Relaxed structures from a DFT study of the aqueous cleavage of the Si-Si bond of Si(OSiH3)3-SiH3 (a cluster model of silicon under its native oxide) by HF; 3 further explicit waters

They can include metastable forms and fragments. Learned potentials proposed many of the starting structures.

The reactants' complex (1 F, 19 H, 6 O and 5 Si atoms, singlet), relaxed in B3LYP-D4 in a continuum of water:
31
pbc="F F F"
Si -1.369 2.517 -0.583
O -1.305 0.907 -0.168
Si -0.863 -0.548 -0.791
O -0.516 -1.507 0.471
Si 0.585 -2.341 1.375
O 0.514 -0.296 -1.658
Si 1.196 -0.549 -3.153
Si -2.576 -1.468 -2.082
F 2.713 -0.314 4.046
O -1.278 0.825 2.725
O 2.282 1.205 0.095
O 1.426 1.221 2.682
H -0.997 3.3 0.615
H -2.749 2.848 -1.003
H -0.423 2.779 -1.692
H 0.491 -3.778 1.03
H 1.95 -1.845 1.089
H 0.254 -2.146 2.803
H 1.793 0.727 -3.603
H 0.138 -0.989 -4.093
H 2.239 -1.591 -3.031
H -2.94 -0.534 -3.178
H -2.136 -2.761 -2.666
H -3.762 -1.697 -1.219
H -1.439 0.735 1.767
H -1.521 -0.035 3.1
H 2.165 0.308 3.463
H 2.261 2.105 -0.267
H 1.729 0.682 -0.515
H 0.451 1.05 2.713
H 1.688 1.194 1.727

The products' complex (1 F, 19 H, 6 O and 5 Si atoms, singlet), relaxed in B3LYP-D4 in a continuum of water:
31
pbc="F F F"
Si 0.072 -2.444 -2.261
O -0.733 -1.301 -1.383
Si -0.917 0.141 -0.71
O 0.132 1.251 -1.204
Si 1.681 1.712 -1.562
O -1.015 0.036 0.904
Si -0.29 0.612 2.29
Si -1.141 4.148 -0.009
F -2.362 0.659 -1.19
O 1.848 -0.898 0.248
O 0.95 -3.184 1.538
O -1.78 -2.706 1.63
H 0.529 -3.521 -1.358
H 1.226 -1.827 -2.953
H -0.876 -2.994 -3.257
H 2.439 1.966 -0.319
H 2.345 0.67 -2.375
H 1.577 2.963 -2.345
H -1.35 1.24 3.11
H 0.297 -0.528 3.022
H 0.743 1.611 1.944
H -1.652 5.438 0.518
H 0.332 4.107 0.149
H -1.754 3.038 0.758
H 2.58 -0.546 0.773
H 1.562 -1.71 0.729
H 1.109 -3.917 0.924
H -2.275 -3.173 0.939
H -0.032 -3.087 1.562
H -1.75 -1.779 1.33
H -1.498 4.024 -1.442

An intermediate (1 F, 19 H, 6 O and 5 Si atoms, singlet), relaxed in B3LYP-D4 in a continuum of water:
31
pbc="F F F"
Si 3.237 0.283 -1.784
O 1.645 0.167 -1.389
Si 0.593 0.963 -0.366
O 0.446 0.331 1.187
Si 0.935 0.928 2.653
O -0.739 -0.158 -0.935
Si -0.648 -1.197 -2.223
Si -0.734 2.761 -1.077
F 1.869 2.039 0.171
O -2.793 -0.294 0.443
O -2.441 -2.39 1.774
O 0.213 -2.433 1.424
H 3.506 -0.766 -2.796
H 3.555 1.609 -2.368
H 4.105 0.046 -0.604
H 2.402 0.819 2.829
H 0.51 2.338 2.818
H 0.267 0.093 3.68
H 0.28 -2.326 -1.979
H -0.271 -0.498 -3.474
H -2.017 -1.752 -2.388
H -0.99 2.648 -2.542
H -0.17 4.117 -0.831
H -2.068 2.711 -0.411
H -1.452 -2.502 1.692
H -2.687 -1.146 1.052
H -2.849 0.486 1.022
H -1.9 -0.207 -0.146
H -2.619 -2.295 2.723
H 0.319 -1.476 1.221
H 0.496 -2.899 0.623

An intermediate (1 F, 19 H, 6 O and 5 Si atoms, singlet), relaxed in B3LYP-D4 in a continuum of water:
31
pbc="F F F"
Si -2.104 -0.905 -1.034
O -0.697 -0.532 -1.821
Si 0.456 0.538 -2.147
O -0.036 2.057 -2.308
Si -0.85 3.38 -1.735
O 1.751 0.367 -1.18
Si 2.633 1.241 -0.061
Si -0.673 1.434 1.323
F 0.994 0.113 -3.606
O 1.758 -2.339 -0.273
O -1.296 -3.611 2.127
O 0.628 -1.941 1.96
H -1.838 -1.35 0.349
H -3.026 0.251 -1.042
H -2.706 -2.024 -1.799
H -2.203 3.013 -1.267
H -0.968 4.295 -2.898
H -0.084 4.054 -0.666
H 2.391 0.707 1.294
H 2.298 2.677 -0.147
H 4.055 1.032 -0.424
H -2.125 1.608 1.775
H -0.37 0.329 2.362
H -0.092 2.552 2.193
H 1.874 -1.472 -0.713
H -2.114 -3.216 1.781
H -1.501 -3.856 3.044
H -0.163 -2.599 2.039
H 0.258 -1.017 1.998
H 1.096 -2.086 1.042
H 2.653 -2.699 -0.167
